Relaxed structures: Pm-3m PbTiO3(110) on Pnma LaGaO3(100)

2 cells of PbTiO3(110) on 1 of LaGaO3(100), with [1-10] along [001]; the film is strained by −0.8% and −1.1% in the plane and +0.9% along its normal. The learned potential PET-MAD placed the film on the substrate, for up to three pairs of terminations. DFT then relaxed up to 6 Å on each side of the interface, with the rest of the substrate held and the rest of the film rigid, and the same atoms of each slab alone.

The strained slab of Pm-3m PbTiO3(110) alone (42 O, 14 Pb and 14 Ti atoms), relaxed in r2SCAN+rVV10:
70
Lattice="5.5103 0 0 0 7.7711 0 0 0 33.6" pbc="T T F"
O 1.361 3.893 7.254
O 1.358 7.762 7.252
Pb 2.466 1.941 7.762
O 5.194 5.826 8.353
Pb 2.793 5.826 8.456
O 0.111 1.941 8.566
Ti 0.14 3.915 8.557
Ti 0.14 7.737 8.556
O 3.865 0.08 9.612
O 3.863 3.803 9.611
O 1.193 4.022 10.009
O 1.195 7.631 10.007
Ti 2.862 0.02 11.168
Ti 2.862 3.863 11.168
O 2.773 5.826 11.193
Pb 0.15 1.94 11.261
O 2.587 1.941 11.257
Pb 0.151 5.826 11.408
O 4.14 0.027 12.575
O 4.141 3.854 12.574
O 1.379 3.929 12.676
O 1.378 7.725 12.676
O 0.006 1.94 14.03
Pb 2.768 1.938 14.028
Ti 0.01 3.882 14.029
O 0.006 5.826 14.03
Pb 2.768 5.824 14.028
Ti 0.01 7.768 14.029
O 4.143 0.002 15.43
O 1.389 3.882 15.431
O 4.143 3.887 15.43
O 1.389 7.768 15.431
Pb 0.013 1.938 16.83
O 2.761 1.94 16.833
Ti 2.765 3.882 16.831
Pb 0.013 5.824 16.83
O 2.761 5.826 16.833
Ti 2.765 7.768 16.831
O 1.387 0.002 18.232
O 1.387 3.887 18.232
O 4.144 3.882 18.233
O 4.144 7.768 18.233
O 0.006 1.94 19.635
Pb 2.768 1.938 19.632
Ti 0.01 3.882 19.634
O 0.006 5.826 19.635
Pb 2.768 5.824 19.632
Ti 0.01 7.768 19.634
O 4.143 0.002 21.034
O 1.389 3.882 21.035
O 4.143 3.887 21.034
O 1.389 7.768 21.035
Pb 0.24 1.943 22.348
Pb 0.24 5.828 22.348
O 2.71 1.942 22.439
O 2.71 5.828 22.439
Ti 2.921 0.001 22.492
Ti 2.921 3.887 22.492
O 1.275 3.885 23.709
O 1.275 7.77 23.709
O 4.003 0.002 23.98
O 4.003 3.888 23.98
Ti 0.336 0 25.262
Pb 2.97 1.943 25.32
Ti 0.336 3.885 25.262
Pb 2.97 5.828 25.32
O 5.371 1.947 25.453
O 5.371 5.832 25.453
O 1.674 0.002 26.366
O 1.674 3.888 26.366

The interface (14 Ga, 14 La, 84 O, 14 Pb and 14 Ti atoms), relaxed in r2SCAN+rVV10:
140
Lattice="5.5103 0 0 0 7.7711 0 0 0 51.2" pbc="T T F"
O 1.026 3.901 6.548
O 4.745 7.749 6.502
La 0.128 1.846 7.531
O 2.537 1.768 7.456
O 2.949 5.832 7.495
Ga 3.117 7.728 7.484
Ga 2.582 3.889 7.568
La 0.034 5.755 7.585
O 4.255 3.638 8.513
O 1.3 7.517 8.884
O 4.018 0.18 9.106
O 1.591 4.049 9.197
La 2.779 1.924 10.19
O 5.134 5.769 10.228
O 0.307 1.94 10.281
Ga 0.008 3.883 10.31
La 2.716 5.895 10.344
Ga 5.49 7.729 10.3
O 3.98 3.593 11.482
O 4.046 0.281 11.631
O 1.233 4.173 11.81
O 1.233 7.484 11.81
La 5.482 1.943 12.915
Ga 2.755 0 13.036
Ga 2.755 3.886 13.036
O 3.137 5.828 12.987
O 2.374 1.943 13.086
La 0.028 5.828 13.158
O 4.277 0.287 14.262
O 4.277 3.599 14.262
O 1.522 4.173 14.556
O 1.522 7.484 14.556
La 2.784 1.943 15.66
O 5.129 5.828 15.732
Ga 0 0 15.782
O 0.382 1.943 15.831
Ga 0 3.886 15.782
La 2.727 5.828 15.903
O 3.988 0.287 17.008
O 3.988 3.599 17.008
O 1.233 4.173 17.301
O 1.233 7.484 17.301
La 5.482 1.943 18.405
Ga 2.755 0 18.527
Ga 2.755 3.886 18.527
O 3.137 5.828 18.477
O 2.374 1.943 18.577
La 0.028 5.828 18.649
O 4.256 0.287 19.775
O 4.256 3.599 19.774
O 1.506 4.17 20.019
O 1.507 7.486 20.019
La 2.791 1.942 21.192
O 5.141 5.828 21.225
Ga 0.01 0.007 21.259
O 0.38 1.943 21.324
Ga 0.011 3.878 21.259
La 2.728 5.828 21.364
O 4.054 0.254 22.544
O 4.056 3.631 22.544
O 1.278 4.182 22.729
O 1.277 7.474 22.73
O 2.395 1.942 23.908
La 5.495 1.942 23.93
Ga 2.745 0.015 24.006
Ga 2.744 3.869 24.006
O 3.075 5.828 23.967
La 5.502 5.827 24.03
O 4.197 0.226 25.299
O 4.196 3.661 25.3
O 1.349 4.031 25.405
O 1.35 7.626 25.406
O 5.285 5.829 26.633
Pb 2.891 1.938 26.692
Ti 0.058 0.002 26.769
O 0.099 1.943 26.774
Ti 0.057 3.876 26.77
Pb 2.829 5.822 26.769
O 4.033 0.032 28.117
O 4.034 3.856 28.118
O 1.275 3.995 28.211
O 1.273 7.664 28.212
O 2.611 1.943 29.54
Pb 0.143 1.934 29.595
Ti 2.815 3.879 29.555
Pb 0.147 5.821 29.599
O 2.712 5.829 29.606
Ti 2.816 7.766 29.554
O 4.071 0.033 30.977
O 1.315 3.89 30.958
O 4.07 3.854 30.977
O 1.315 7.77 30.959
Pb 2.748 1.939 32.364
O 5.496 1.941 32.367
Ti 5.5 3.884 32.365
Pb 2.748 5.825 32.364
O 5.496 5.827 32.367
Ti 5.5 7.769 32.365
O 4.122 0.003 33.766
O 1.369 3.884 33.767
O 4.122 3.889 33.766
O 1.369 7.769 33.767
O 2.741 1.941 35.169
Pb 5.503 1.939 35.166
Ti 2.745 3.884 35.168
O 2.741 5.827 35.169
Pb 5.503 5.825 35.166
Ti 2.745 7.769 35.168
O 1.367 0.003 36.568
O 1.367 3.889 36.568
O 4.124 3.884 36.569
O 4.124 7.769 36.569
Pb 2.748 1.939 37.969
O 5.496 1.941 37.971
Ti 5.5 3.884 37.97
Pb 2.748 5.825 37.969
O 5.496 5.827 37.971
Ti 5.5 7.769 37.97
O 4.122 0.003 39.37
O 1.369 3.884 39.371
O 4.122 3.889 39.37
O 1.369 7.769 39.371
Pb 0.219 1.944 40.684
Pb 0.219 5.83 40.684
Ti 2.901 0.002 40.829
O 2.69 1.944 40.775
Ti 2.901 3.888 40.829
O 2.69 5.829 40.775
O 1.255 0 42.045
O 1.255 3.886 42.045
O 3.983 0.003 42.316
O 3.983 3.889 42.316
Ti 0.315 0.001 43.599
Ti 0.315 3.887 43.599
Pb 2.95 1.944 43.656
Pb 2.95 5.83 43.656
O 5.351 1.948 43.789
O 5.351 5.833 43.789
O 1.653 0.003 44.702
O 1.653 3.889 44.702
